Relaxed crystal structures

CsAlTe2 (I-42d), relaxed in HSE06:
{"group": "I-42d", "cell": {"a": 8.219, "c": 9.555}, "sites": [["Cs", "4a", 0, 0, 0], ["Al", "4b", 0, 0, 0.5], ["Te", "8d", 0.3618, 0.25, 0.125]]}

AgAlO2 (I-42d), relaxed in HSE06:
{"group": "I-42d", "cell": {"a": 4.99, "c": 8.188}, "sites": [["Ag", "4a", 0, 0, 0], ["Al", "4b", 0, 0, 0.5], ["O", "8d", 0.3585, 0.25, 0.125]]}

InAlS2 (I-42d), relaxed in HSE06:
{"group": "I-42d", "cell": {"a": 6.881, "c": 8.467}, "sites": [["In", "4a", 0, 0, 0], ["Al", "4b", 0, 0, 0.5], ["S", "8d", 0.3527, 0.25, 0.125]]}
